Relaxed structures: Pnma ZrPtGe(001) on Fm-3m TiN(100)

4 cells of ZrPtGe(001) on 12 of TiN(100), with [100] along [01-3]; the film is strained by +4.9% and −3.5% in the plane and −0.2% along its normal. The learned potential PET-MAD placed the film on the substrate, for up to three pairs of terminations. DFT then relaxed up to 6 Å on each side of the interface, with the rest of the substrate held and the rest of the film rigid, and the same atoms of each slab alone.

The interface (24 Ge, 72 N, 24 Pt, 72 Ti and 24 Zr atoms), relaxed in r2SCAN+rVV10:
216
Lattice="2.9929 5.9858 0 -14.9645 5.9858 0 0 0 35.84" pbc="T T F"
N 0.001 0 6.5
N -5.984 2.993 6.5
N -2.991 2.993 6.5
N 0.001 2.992 6.5
N -11.97 5.985 6.5
N -8.977 5.985 6.5
N -5.984 5.985 6.5
N -2.991 5.985 6.5
N 0.001 5.985 6.5
N -11.97 8.978 6.5
N -8.977 8.978 6.5
N -5.984 8.978 6.5
Ti -1.496 1.494 6.683
Ti -10.475 4.487 6.683
Ti -7.482 4.487 6.683
Ti -4.489 4.487 6.683
Ti -1.496 4.487 6.683
Ti 1.496 4.487 6.683
Ti -13.468 7.48 6.683
Ti -10.475 7.48 6.683
Ti -7.482 7.48 6.683
Ti -4.489 7.48 6.683
Ti -1.496 7.48 6.683
Ti -10.475 10.473 6.683
N -1.497 1.495 8.664
Ti -5.988 2.991 8.684
Ti -2.995 2.991 8.684
Ti -0.002 2.991 8.684
N -10.475 4.488 8.664
N -7.482 4.488 8.664
N -4.49 4.488 8.664
N -1.497 4.488 8.664
N 1.496 4.488 8.664
Ti -11.974 5.984 8.684
Ti -8.981 5.984 8.684
Ti -5.988 5.984 8.684
Ti -2.995 5.984 8.684
Ti -0.002 5.984 8.684
Ti 2.991 5.984 8.684
N -13.468 7.48 8.664
N -10.475 7.481 8.664
N -7.482 7.481 8.664
N -4.49 7.48 8.664
N -1.497 7.48 8.664
Ti -11.974 8.977 8.684
Ti -8.981 8.977 8.684
Ti -5.988 8.977 8.684
N -10.475 10.473 8.664
Ti -1.499 1.496 10.764
N -5.986 2.992 10.793
N -2.993 2.992 10.793
N 0 2.992 10.793
Ti -10.478 4.489 10.764
Ti -7.485 4.489 10.764
Ti -4.492 4.489 10.764
Ti -1.499 4.489 10.764
Ti 1.494 4.489 10.764
N -11.972 5.984 10.793
N -8.979 5.984 10.793
N -5.986 5.984 10.793
N -2.993 5.984 10.793
N 0 5.984 10.793
N 2.992 5.984 10.793
Ti -13.471 7.482 10.764
Ti -10.478 7.482 10.764
Ti -7.485 7.482 10.764
Ti -4.492 7.482 10.764
Ti -1.499 7.482 10.764
N -11.972 8.977 10.793
N -8.979 8.977 10.793
N -5.986 8.977 10.793
Ti -10.478 10.475 10.764
N -4.491 4.489 12.848
N -1.498 1.489 12.887
Ti -5.983 2.997 12.881
Ti -2.989 2.985 12.893
Ti 0.014 2.989 12.908
N -10.48 4.491 12.892
N -7.485 4.497 12.854
N -1.499 4.483 12.858
N 1.491 4.482 12.887
Ti -11.978 5.987 12.909
Ti -8.979 5.999 12.897
Ti -5.992 5.988 12.889
Ti -2.995 5.988 12.89
Ti -0.01 5.97 12.9
Ti 2.977 5.967 12.917
N -13.475 7.471 12.889
N -10.48 7.478 12.874
N -7.484 7.488 12.888
N -4.488 7.488 12.854
N -1.496 7.479 12.881
Ti -11.975 8.974 12.929
Ti -8.988 8.966 12.905
Ti -5.991 8.985 12.899
N -10.476 10.47 12.897
Ti -7.462 4.505 14.947
Ti -4.497 4.496 14.943
Ti -1.515 1.491 14.99
N -5.979 3.001 14.993
N -3.012 2.978 15.008
Ti -10.48 4.503 15.002
Ti -1.504 4.466 14.951
Ti 1.462 4.483 15.008
N -8.96 5.993 15.023
N -5.979 6.007 15.003
N -2.998 5.989 14.986
N -0.02 5.981 15.035
Ti -13.48 7.463 14.998
Ti -10.478 7.463 14.992
Ti -7.465 7.492 15.038
Ti -4.483 7.501 14.951
Ti -1.514 7.472 15.026
N -11.984 8.961 15.031
N -8.972 8.972 15.042
N -5.981 8.992 14.997
Ti -10.461 10.429 15.047
N -11.981 11.948 15.029
N -0.009 2.972 15.068
N -11.987 5.965 15.059
N -1.552 1.486 17.047
Ti -3.055 3.057 17.04
N -10.443 4.512 17.045
N -4.471 4.487 16.991
N -1.551 4.462 16.97
Ti -3.08 5.99 17.025
N -10.494 7.451 17.028
N -4.463 7.561 16.98
Ti -5.874 9.05 16.997
Ti -5.985 3.038 17.106
N -7.454 4.513 17.06
Ti -0.092 5.946 17.133
Ti 2.926 5.92 17.058
Ti -11.979 5.991 17.119
Ti -8.892 5.982 17.106
Ti -5.958 5.961 17.087
N -13.49 7.432 17.143
Ti -8.958 8.887 17.142
Ti -11.977 8.977 17.078
Ti 0.014 2.975 17.161
N 1.463 4.519 17.22
N -1.57 7.46 17.248
N -10.443 10.371 17.248
N -7.363 7.52 17.252
Pt -1.894 1.818 19.119
Pt -10.347 4.591 19.118
Pt -14.042 6.613 19.295
Ge -1.22 4.45 19.392
Ge -4.638 6.147 19.455
Ge -9.519 7.146 19.495
Zr -1.846 7.192 19.568
Zr -6.908 7.79 19.567
Pt -5.861 3.893 19.703
Ge -12.61 8.647 19.687
Zr 1.378 5.13 19.848
Zr -10.166 9.857 19.772
Zr -3.442 3.956 20.896
Zr -8.065 5.09 20.966
Zr -0.101 2.419 21.129
Zr -11.569 6.644 21.126
Ge -3.877 8.306 21.377
Ge -2.782 1.394 21.474
Ge -7.586 9.999 21.513
Ge -14.208 5.785 21.601
Pt -5.252 6.148 21.845
Pt -8.82 7.807 21.828
Pt -0.967 5.133 21.877
Pt -12.331 9.503 21.999
Pt -1.952 7.671 22.871
Pt -5.713 8.986 22.916
Pt -9.595 10.416 22.937
Pt 1.693 6.063 22.955
Ge -3.217 5.309 23.277
Ge -7.149 6.674 23.302
Ge 0.516 3.754 23.385
Ge -10.781 8.125 23.356
Zr -6.006 4.15 23.709
Zr -2.196 2.789 23.819
Zr -9.809 5.621 23.772
Zr -13.478 7.217 23.851
Zr -0.742 5.711 24.851
Zr -4.483 7.207 24.851
Zr -8.224 8.704 24.851
Zr -11.966 10.2 24.851
Ge -1.066 0.711 25.374
Ge -4.807 2.207 25.374
Ge -8.548 3.703 25.374
Ge -12.29 5.2 25.374
Pt 0.171 3.012 25.713
Pt -3.57 4.509 25.713
Pt -7.311 6.005 25.713
Pt -11.052 7.502 25.713
Pt -2.768 1.903 26.794
Pt -6.509 3.399 26.794
Pt -10.25 4.896 26.794
Pt -13.991 6.392 26.794
Ge -1.536 4.178 27.061
Ge -5.277 5.674 27.061
Ge -9.018 7.171 27.061
Ge -12.759 8.667 27.061
Zr 1.297 5.286 27.786
Zr -2.444 6.782 27.786
Zr -6.185 8.279 27.786
Zr -9.926 9.775 27.786
Zr -0.33 2.2 28.653
Zr -4.071 3.696 28.653
Zr -7.812 5.193 28.653
Zr -11.553 6.689 28.653
Pt -0.993 4.972 29.3
Pt -4.734 6.469 29.3
Pt -8.475 7.965 29.3
Pt -12.216 9.462 29.3
Ge -2.914 1.316 29.37
Ge -6.655 2.813 29.37
Ge -10.397 4.309 29.37
Ge -14.138 5.806 29.37

The strained slab of Pnma ZrPtGe(001) alone (24 Ge, 24 Pt and 24 Zr atoms), relaxed in r2SCAN+rVV10:
72
Lattice="2.9929 5.9858 0 -14.9645 5.9858 0 0 0 24" pbc="T T F"
Pt -2.474 1.963 7.032
Pt -6.212 3.462 7.032
Ge -1.387 4.299 7.005
Pt -9.954 4.957 7.033
Ge -5.126 5.797 7.005
Pt -13.695 6.454 7.033
Ge -8.868 7.292 7.005
Ge -12.609 8.789 7.006
Zr 1.216 5.229 7.69
Zr -2.522 6.727 7.689
Zr -6.265 8.223 7.69
Zr -10.006 9.719 7.69
Zr -0.152 2.286 8.584
Zr -3.892 3.784 8.584
Zr -7.633 5.279 8.584
Zr -11.375 6.776 8.585
Ge -3.043 1.22 9.275
Ge -6.784 2.716 9.274
Ge -10.526 4.212 9.275
Ge -14.267 5.708 9.274
Pt -1.226 4.907 9.554
Pt -4.967 6.403 9.554
Pt -8.709 7.899 9.554
Pt -12.45 9.395 9.554
Pt 1.601 5.955 10.61
Pt -2.14 7.452 10.61
Pt -5.881 8.948 10.61
Pt -9.622 10.445 10.61
Ge 0.419 3.635 10.979
Ge -3.322 5.132 10.98
Ge -7.063 6.629 10.979
Ge -10.804 8.125 10.98
Zr -2.27 2.675 11.486
Zr -6.011 4.171 11.486
Zr -9.753 5.667 11.486
Zr -13.494 7.163 11.486
Zr -0.762 5.67 12.522
Zr -4.504 7.167 12.522
Zr -8.245 8.663 12.522
Zr -11.986 10.16 12.522
Ge -1.086 0.67 13.044
Ge -4.828 2.166 13.044
Ge -8.569 3.663 13.044
Ge -12.31 5.159 13.044
Pt 0.151 2.972 13.383
Pt -3.59 4.468 13.383
Pt -7.332 5.965 13.383
Pt -11.073 7.461 13.383
Pt -2.788 1.862 14.464
Pt -6.529 3.359 14.464
Pt -10.27 4.855 14.464
Pt -14.011 6.352 14.464
Ge -1.556 4.137 14.732
Ge -5.297 5.634 14.732
Ge -9.038 7.13 14.732
Ge -12.779 8.627 14.732
Zr 1.277 5.245 15.457
Zr -2.464 6.742 15.457
Zr -6.205 8.238 15.457
Zr -9.947 9.735 15.457
Zr -0.35 2.159 16.323
Zr -4.091 3.656 16.323
Zr -7.832 5.152 16.323
Zr -11.573 6.649 16.323
Ge -2.935 1.276 17.04
Ge -6.676 2.772 17.04
Ge -10.417 4.269 17.04
Pt -1.013 4.932 16.97
Ge -14.158 5.765 17.04
Pt -4.754 6.428 16.97
Pt -8.495 7.925 16.97
Pt -12.236 9.421 16.97

The interface (24 Ge, 72 N, 24 Pt, 72 Ti and 24 Zr atoms), relaxed in r2SCAN+rVV10:
216
Lattice="2.9929 5.9858 0 -14.9645 5.9858 0 0 0 38.4" pbc="T T F"
N 0.001 0 7.518
N -5.984 2.993 7.518
N -2.991 2.993 7.518
N 0.001 2.992 7.518
N -11.97 5.985 7.518
N -8.977 5.985 7.518
N -5.984 5.985 7.518
N -2.991 5.985 7.518
N 0.001 5.985 7.518
N -11.97 8.978 7.518
N -8.977 8.978 7.518
N -5.984 8.978 7.518
Ti -1.496 1.494 7.7
Ti -10.475 4.487 7.7
Ti -7.482 4.487 7.7
Ti -4.489 4.487 7.7
Ti -1.496 4.487 7.7
Ti 1.496 4.487 7.7
Ti -13.468 7.48 7.7
Ti -10.475 7.48 7.7
Ti -7.482 7.48 7.7
Ti -4.489 7.48 7.7
Ti -1.496 7.48 7.7
Ti -10.475 10.473 7.7
N -1.497 1.495 9.681
Ti -5.988 2.991 9.701
Ti -2.995 2.991 9.701
Ti -0.002 2.991 9.701
N -10.475 4.488 9.681
N -7.482 4.488 9.681
N -4.49 4.488 9.681
N -1.497 4.488 9.681
N 1.496 4.488 9.681
Ti -11.974 5.984 9.701
Ti -8.981 5.984 9.701
Ti -5.988 5.984 9.701
Ti -2.995 5.984 9.701
Ti -0.002 5.984 9.701
Ti 2.991 5.984 9.701
N -13.468 7.48 9.681
N -10.475 7.481 9.681
N -7.482 7.481 9.681
N -4.49 7.48 9.681
N -1.497 7.48 9.681
Ti -11.974 8.977 9.701
Ti -8.981 8.977 9.701
Ti -5.988 8.977 9.701
N -10.475 10.473 9.681
Ti -1.499 1.496 11.782
N -5.986 2.992 11.811
N -2.993 2.992 11.811
N 0 2.992 11.811
Ti -10.478 4.489 11.782
Ti -7.485 4.489 11.782
Ti -4.492 4.489 11.782
Ti -1.499 4.489 11.782
Ti 1.494 4.489 11.782
N -11.972 5.984 11.811
N -8.979 5.984 11.811
N -5.986 5.984 11.811
N -2.993 5.984 11.811
N 0 5.984 11.811
N 2.992 5.984 11.811
Ti -13.471 7.482 11.782
Ti -10.478 7.482 11.782
Ti -7.485 7.482 11.782
Ti -4.492 7.482 11.782
Ti -1.499 7.482 11.782
N -11.972 8.977 11.811
N -8.979 8.977 11.811
N -5.986 8.977 11.811
Ti -10.478 10.475 11.782
N -1.497 1.494 13.905
Ti -5.994 2.984 13.915
Ti -2.99 2.99 13.914
Ti 0 2.992 13.933
N -10.475 4.489 13.891
N -7.483 4.486 13.882
N -4.492 4.485 13.9
N -1.5 4.487 13.893
N 1.494 4.49 13.893
Ti -11.977 5.984 13.916
Ti -8.97 5.987 13.91
Ti -5.983 5.993 13.921
Ti -2.993 5.981 13.918
Ti -0.003 5.984 13.929
Ti 2.99 5.981 13.905
N -13.468 7.482 13.902
N -10.476 7.48 13.88
N -7.484 7.48 13.886
N -4.489 7.478 13.888
N -1.496 7.48 13.893
Ti -11.974 8.982 13.925
Ti -8.981 8.976 13.92
Ti -5.994 8.97 13.901
N -10.478 10.474 13.89
Ti -1.482 1.486 16.02
N -2.997 2.99 16.049
Ti -10.454 4.472 15.987
Ti -7.494 4.464 16.003
Ti -4.511 4.485 16
Ti -1.502 4.486 16.015
Ti 1.517 4.502 16.019
N -11.966 5.984 16.042
N -8.971 5.989 16.041
N -5.996 5.984 16.047
Ti -13.492 7.459 16.017
Ti -10.479 7.482 15.986
Ti -7.466 7.499 15.991
Ti -4.506 7.489 16.002
Ti -1.51 7.485 16.01
N -11.972 8.976 16.048
Ti -10.466 10.493 15.999
N -5.998 2.984 16.055
N 0 3.001 16.067
N -3.001 5.983 16.064
N -0.003 5.984 16.06
N -8.976 8.978 16.052
N -5.984 8.975 16.058
N -11.97 11.966 16.071
N -10.471 4.482 18.027
N -7.495 4.5 18.048
N -4.512 4.479 18.026
N -10.443 7.481 18.034
N -1.49 1.503 18.076
Ti -6.065 2.937 18.131
Ti -3.052 3.025 18.127
Ti -0.003 3.025 18.109
N -1.506 4.504 18.12
N 1.506 4.48 18.112
Ti -11.909 5.968 18.097
Ti -8.93 6.003 18.085
Ti -6.01 6.024 18.099
Ti -2.98 5.982 18.144
Ti -0.011 6.007 18.099
N -13.473 7.466 18.08
N -4.506 7.469 18.11
N -1.526 7.47 18.094
Ti -8.987 8.945 18.1
Ti -11.939 9.001 18.082
N -10.463 10.45 18.131
N -7.48 7.495 18.153
Ti -5.987 8.983 18.243
Ti -11.961 11.912 18.288
Pt -4.863 4.539 20.122
Pt -2.014 1.827 20.235
Pt -10.233 4.664 20.189
Pt -12.84 7.445 20.192
Pt -1.835 7.741 20.779
Pt -9.838 10.686 20.765
Ge -10.4 7.097 20.892
Pt -5.044 9.178 20.927
Pt 2.711 5.955 20.97
Ge 0.263 2.775 21.126
Ge -2.617 4.167 21.055
Ge -6.917 5.581 21.075
Zr -7.726 8.179 21.5
Zr -0.118 5.409 21.621
Zr -4.102 6.645 21.669
Zr -11.858 9.39 21.847
Zr -5.603 3.628 22.692
Zr -9.245 5.104 22.692
Zr -13.198 6.554 22.797
Zr -1.896 2.08 22.9
Ge -9.1 10.025 23.145
Ge -1.601 7.101 23.249
Ge -5.301 8.58 23.321
Ge 2.141 5.545 23.408
Pt -2.835 4.78 23.527
Pt -10.332 7.676 23.471
Pt 0.828 3.237 23.606
Pt -6.544 6.299 23.563
Pt -7.41 8.867 24.62
Pt 0.034 5.822 24.674
Pt -3.65 7.318 24.66
Pt -11.089 10.294 24.694
Ge -4.891 5.048 25.025
Ge -8.628 6.561 25.04
Ge -12.364 8.051 25.025
Ge -1.198 3.57 25.101
Zr -0.112 1.077 25.557
Zr -3.853 2.574 25.557
Zr -7.594 4.07 25.557
Zr -11.336 5.567 25.557
Zr 1.363 4.027 26.605
Zr -2.378 5.524 26.605
Zr -6.119 7.02 26.605
Zr -9.86 8.517 26.605
Ge 0.313 6.504 27.065
Ge -3.428 8 27.065
Ge -7.169 9.496 27.065
Ge -10.91 10.993 27.065
Pt -1.476 2.879 27.471
Pt -5.217 4.375 27.471
Pt -8.958 5.872 27.471
Pt -12.7 7.368 27.471
Pt -0.575 0.325 28.381
Pt -4.316 1.821 28.381
Pt -8.057 3.318 28.381
Pt -11.798 4.814 28.381
Ge 0.647 2.678 29.038
Ge -3.094 4.174 29.038
Ge -6.835 5.671 29.038
Ge -10.577 7.167 29.038
Zr -0.334 5.159 29.433
Zr -4.075 6.656 29.433
Zr -7.816 8.152 29.433
Zr -11.557 9.649 29.433
Zr -1.982 1.954 30.208
Zr -5.723 3.45 30.208
Zr -9.464 4.947 30.208
Zr -13.205 6.443 30.208
Ge 2.16 5.62 30.891
Ge -1.581 7.116 30.891
Ge -5.322 8.613 30.891
Ge -9.063 10.109 30.891

The strained slab of Pnma ZrPtGe(001) alone (24 Ge, 24 Pt and 24 Zr atoms), relaxed in r2SCAN+rVV10:
72
Lattice="2.9929 5.9858 0 -14.9645 5.9858 0 0 0 24" pbc="T T F"
Pt -5.173 4.322 6.667
Pt -12.653 7.319 6.666
Pt -2.079 1.735 6.863
Pt -9.558 4.731 6.862
Ge 0.391 2.76 7.148
Ge -7.092 5.752 7.148
Ge -2.739 4.141 7.159
Ge -10.219 7.137 7.157
Pt 2.931 5.978 7.344
Pt -4.554 8.967 7.343
Pt -1.842 7.714 7.357
Pt -9.32 10.711 7.356
Zr -0.239 5.324 7.935
Zr -7.719 8.318 7.933
Zr -4.142 6.41 8.08
Zr -11.62 9.406 8.079
Zr -5.639 3.595 9.201
Zr -13.117 6.59 9.201
Zr -1.782 2.152 9.292
Zr -9.271 5.145 9.293
Ge 2.176 5.498 9.681
Ge -1.608 6.991 9.722
Ge -5.309 8.489 9.682
Ge -9.088 9.988 9.721
Pt 0.855 3.217 9.826
Pt -6.631 6.209 9.824
Pt -2.851 4.657 9.865
Pt -10.33 7.655 9.865
Pt 0.165 5.903 11.053
Pt -3.612 7.366 11.101
Pt -7.32 8.893 11.053
Pt -11.094 10.359 11.1
Ge -4.859 5.116 11.437
Ge -12.34 8.109 11.438
Ge -1.081 3.645 11.507
Ge -8.564 6.636 11.507
Zr -0.069 1.114 11.973
Zr -3.81 2.611 11.973
Zr -7.551 4.107 11.973
Zr -11.292 5.604 11.973
Zr 1.406 4.064 13.021
Zr -2.335 5.56 13.021
Zr -6.076 7.057 13.021
Zr -9.817 8.553 13.021
Ge 0.356 6.54 13.481
Ge -3.385 8.037 13.481
Ge -7.126 9.533 13.481
Ge -10.867 11.03 13.481
Pt -1.433 2.915 13.887
Pt -5.174 4.412 13.887
Pt -8.915 5.908 13.887
Pt -12.656 7.405 13.887
Pt -0.532 0.361 14.797
Pt -4.273 1.858 14.797
Pt -8.014 3.354 14.797
Pt -11.755 4.851 14.797
Ge 0.69 2.715 15.454
Ge -3.051 4.211 15.454
Ge -6.792 5.708 15.454
Ge -10.533 7.204 15.454
Zr -0.291 5.196 15.849
Zr -4.032 6.692 15.849
Zr -7.773 8.189 15.849
Zr -11.514 9.685 15.849
Zr -1.939 1.99 16.624
Zr -5.68 3.487 16.624
Zr -9.421 4.983 16.624
Zr -13.162 6.48 16.624
Ge 2.204 5.657 17.307
Ge -1.538 7.153 17.307
Ge -5.279 8.65 17.307
Ge -9.02 10.146 17.307

The interface (24 Ge, 72 N, 24 Pt, 72 Ti and 24 Zr atoms), relaxed in r2SCAN+rVV10:
216
Lattice="2.9929 5.9858 0 -14.9645 5.9858 0 0 0 38.4" pbc="T T F"
N 0.001 0 7.602
N -5.984 2.993 7.602
N -2.991 2.993 7.602
N 0.001 2.992 7.602
N -11.97 5.985 7.602
N -8.977 5.985 7.602
N -5.984 5.985 7.602
N -2.991 5.985 7.602
N 0.001 5.985 7.602
N -11.97 8.978 7.602
N -8.977 8.978 7.602
N -5.984 8.978 7.602
Ti -1.496 1.494 7.785
Ti -10.475 4.487 7.785
Ti -7.482 4.487 7.785
Ti -4.489 4.487 7.785
Ti -1.496 4.487 7.785
Ti 1.496 4.487 7.785
Ti -13.468 7.48 7.785
Ti -10.475 7.48 7.785
Ti -7.482 7.48 7.785
Ti -4.489 7.48 7.785
Ti -1.496 7.48 7.785
Ti -10.475 10.473 7.785
N -1.497 1.495 9.766
Ti -5.988 2.991 9.786
Ti -2.995 2.991 9.786
Ti -0.002 2.991 9.786
N -10.475 4.488 9.766
N -7.482 4.488 9.766
N -4.49 4.488 9.766
N -1.497 4.488 9.766
N 1.496 4.488 9.766
Ti -11.974 5.984 9.786
Ti -8.981 5.984 9.786
Ti -5.988 5.984 9.786
Ti -2.995 5.984 9.786
Ti -0.002 5.984 9.786
Ti 2.991 5.984 9.786
N -13.468 7.48 9.766
N -10.475 7.481 9.766
N -7.482 7.481 9.766
N -4.49 7.48 9.766
N -1.497 7.48 9.766
Ti -11.974 8.977 9.786
Ti -8.981 8.977 9.786
Ti -5.988 8.977 9.786
N -10.475 10.473 9.766
Ti -1.499 1.496 11.866
N -5.986 2.992 11.895
N -2.993 2.992 11.895
N 0 2.992 11.895
Ti -10.478 4.489 11.866
Ti -7.485 4.489 11.866
Ti -4.492 4.489 11.866
Ti -1.499 4.489 11.866
Ti 1.494 4.489 11.866
N -11.972 5.984 11.895
N -8.979 5.984 11.895
N -5.986 5.984 11.895
N -2.993 5.984 11.895
N 0 5.984 11.895
N 2.992 5.984 11.895
Ti -13.471 7.482 11.866
Ti -10.478 7.482 11.866
Ti -7.485 7.482 11.866
Ti -4.492 7.482 11.866
Ti -1.499 7.482 11.866
N -11.972 8.977 11.895
N -8.979 8.977 11.895
N -5.986 8.977 11.895
Ti -10.478 10.475 11.866
N -1.499 1.49 13.957
Ti -5.994 2.993 14.002
Ti -2.999 2.991 14.001
Ti -0.003 2.994 14.011
N -10.479 4.494 13.967
N -7.483 4.496 13.982
N -4.492 4.493 13.969
N -1.504 4.483 13.983
N 1.496 4.486 13.978
Ti -11.979 5.996 14.018
Ti -8.979 5.993 14.013
Ti -5.981 5.99 14.007
Ti -2.989 5.989 14.009
Ti -0.004 5.972 14.004
N -13.474 7.486 13.987
N -10.477 7.485 13.994
N -7.482 7.488 13.969
N -4.488 7.485 13.963
N -1.498 7.48 13.96
Ti -11.974 8.978 14.027
Ti -8.986 8.983 14.01
Ti -5.985 8.985 14.004
N -10.477 10.476 13.972
Ti -11.97 11.964 14.002
Ti -1.51 1.477 16.044
N -5.982 3.003 16.106
N -3.009 2.986 16.079
N -0.016 2.994 16.101
Ti -10.457 4.503 16.076
Ti -7.455 4.517 16.126
Ti -4.489 4.48 16.082
Ti -1.519 4.479 16.122
Ti 1.49 4.479 16.103
N -11.976 6 16.098
N -8.965 5.997 16.109
N -5.973 5.999 16.102
N -2.996 5.979 16.124
N -0.019 5.963 16.125
N 2.985 5.979 16.135
Ti -13.493 7.504 16.125
Ti -10.47 7.47 16.143
Ti -7.48 7.488 16.083
Ti -4.477 7.503 16.062
Ti -1.505 7.471 16.062
N -11.973 8.98 16.148
N -8.976 8.979 16.135
N -5.968 8.992 16.107
Ti -10.468 10.493 16.087
N -1.545 1.451 18.041
Ti -3.088 2.903 18.087
Ti -0.1 3 18.131
N -10.491 4.481 18.101
Ti -12.024 6.013 18.123
Ti -5.888 6.077 18.117
Ti -5.962 8.957 18.147
Ti -5.978 2.985 18.167
N -4.473 4.491 18.235
Ti -0.007 5.946 18.178
Ti -8.944 5.967 18.15
Ti -2.998 6.032 18.16
N -7.452 7.51 18.195
N -4.47 7.508 18.203
N -1.499 7.451 18.165
Ti -11.949 9.03 18.165
Ti -8.935 8.995 18.158
N -10.48 10.466 18.164
Ti -11.975 11.958 18.219
N -7.393 4.55 18.297
N 1.473 4.48 18.283
N -13.516 7.573 18.282
N -1.572 4.459 18.363
N -10.454 7.454 18.424
Ge -1.527 1.515 20.189
Ge -9.73 4.353 20.346
Ge -12.987 5.597 20.509
Zr -2.203 4.115 20.593
Zr -7.038 4.912 20.576
Zr -10.434 6.904 20.69
Zr -13.849 8.158 20.66
Ge -5.89 2.527 20.858
Ge -3.871 6.07 21.546
Zr -0.843 7.004 21.585
Zr 2.557 5.471 21.72
Zr -5.521 8.294 21.673
Zr -8.807 9.764 21.921
Ge -0.024 4.451 22.068
Ge -7.921 7.155 22.08
Ge -11.501 8.928 22.098
Pt -4.761 3.895 22.531
Pt -1.264 2.234 22.692
Pt -9.017 4.912 22.762
Pt -12.619 6.634 22.775
Pt -2.208 4.85 23.553
Pt -5.952 6.203 23.631
Pt 1.446 3.178 23.676
Pt -9.881 7.58 23.688
Ge -7.113 3.813 23.871
Ge 0.218 0.833 24.043
Ge -3.465 2.374 23.967
Ge -11.067 5.283 24.073
Zr -3.301 7.289 24.369
Zr 0.518 5.858 24.477
Zr -7.128 8.733 24.502
Zr -10.78 10.288 24.515
Zr -1.02 2.904 25.536
Zr -4.728 4.359 25.527
Zr -8.46 5.793 25.523
Zr -12.236 7.356 25.596
Ge 1.686 3.878 26.092
Ge -2.055 5.375 26.092
Ge -5.796 6.871 26.092
Ge -9.537 8.367 26.092
Pt -0.068 0.153 26.384
Pt -3.81 1.649 26.384
Pt -7.551 3.146 26.384
Pt -11.292 4.642 26.384
Ge -1.82 1.229 27.736
Ge -5.561 2.726 27.736
Ge -9.302 4.222 27.736
Pt -0.08 4.926 27.655
Ge -13.044 5.719 27.736
Pt -3.821 6.423 27.655
Pt -7.562 7.919 27.655
Pt -11.303 9.415 27.655
Zr 0.867 2.313 28.322
Zr -2.874 3.81 28.322
Zr -6.615 5.306 28.322
Zr -10.356 6.803 28.322
Zr 2.451 5.365 29.43
Zr -1.29 6.862 29.43
Zr -5.031 8.358 29.43
Zr -8.772 9.855 29.43
Pt -1.28 1.936 30.025
Pt -5.022 3.433 30.025
Pt -8.763 4.929 30.025
Pt -12.504 6.426 30.025
Ge -0.119 4.602 30.322
Ge -3.86 6.099 30.322
Ge -7.601 7.595 30.322
Ge -11.342 9.092 30.322
Pt 1.286 2.758 30.843
Pt -2.455 4.255 30.843
Pt -6.196 5.751 30.843
Pt -9.937 7.247 30.843

The strained slab of Pnma ZrPtGe(001) alone (24 Ge, 24 Pt and 24 Zr atoms), relaxed in r2SCAN+rVV10:
72
Lattice="2.9929 5.9858 0 -14.9645 5.9858 0 0 0 24" pbc="T T F"
Ge -1.696 1.444 6.735
Ge -5.437 2.941 6.735
Ge -9.178 4.437 6.735
Ge -12.919 5.934 6.735
Zr 0.915 2.302 7.348
Zr -2.827 3.798 7.348
Zr -6.568 5.295 7.348
Zr -10.309 6.791 7.348
Zr 2.575 5.489 8.149
Zr -1.166 6.985 8.149
Zr -4.907 8.482 8.149
Zr -8.648 9.978 8.149
Ge -0.221 4.505 8.467
Ge -3.962 6.002 8.467
Ge -7.703 7.498 8.467
Ge -11.445 8.995 8.467
Pt -1.395 2.194 9.198
Pt -5.136 3.691 9.199
Pt -8.877 5.187 9.198
Pt -12.619 6.683 9.199
Pt 1.37 3.206 10.108
Pt -2.371 4.703 10.108
Pt -6.112 6.199 10.108
Pt -9.853 7.696 10.108
Ge 0.193 0.832 10.495
Ge -3.548 2.329 10.495
Ge -7.29 3.825 10.495
Ge -11.03 5.322 10.495
Zr 0.456 5.825 10.913
Zr -3.285 7.321 10.913
Zr -7.027 8.818 10.913
Zr -10.768 10.314 10.913
Zr -1.02 2.897 12.026
Zr -4.761 4.393 12.026
Zr -8.502 5.89 12.026
Zr -12.243 7.386 12.026
Ge 1.685 3.909 12.57
Ge -2.057 5.405 12.57
Ge -5.798 6.902 12.57
Ge -9.539 8.398 12.57
Pt -0.07 0.184 12.861
Pt -3.811 1.68 12.861
Pt -7.552 3.176 12.861
Pt -11.293 4.673 12.861
Pt -0.081 4.957 14.132
Pt -3.822 6.453 14.132
Pt -7.563 7.95 14.132
Pt -11.304 9.446 14.132
Ge -1.821 1.26 14.213
Ge -5.563 2.756 14.213
Ge -9.304 4.253 14.213
Ge -13.045 5.749 14.213
Zr 0.866 2.344 14.8
Zr -2.875 3.841 14.8
Zr -6.616 5.337 14.8
Zr -10.357 6.834 14.8
Zr 2.45 5.396 15.908
Zr -1.291 6.892 15.908
Zr -5.032 8.389 15.908
Zr -8.773 9.885 15.908
Pt -1.282 1.967 16.502
Pt -5.023 3.463 16.502
Pt -8.764 4.96 16.502
Pt -12.505 6.456 16.502
Ge -0.12 4.633 16.8
Ge -3.861 6.129 16.8
Ge -7.602 7.626 16.8
Ge -11.343 9.122 16.8
Pt 1.285 2.789 17.321
Pt -2.456 4.285 17.321
Pt -6.197 5.782 17.321
Pt -9.938 7.278 17.321
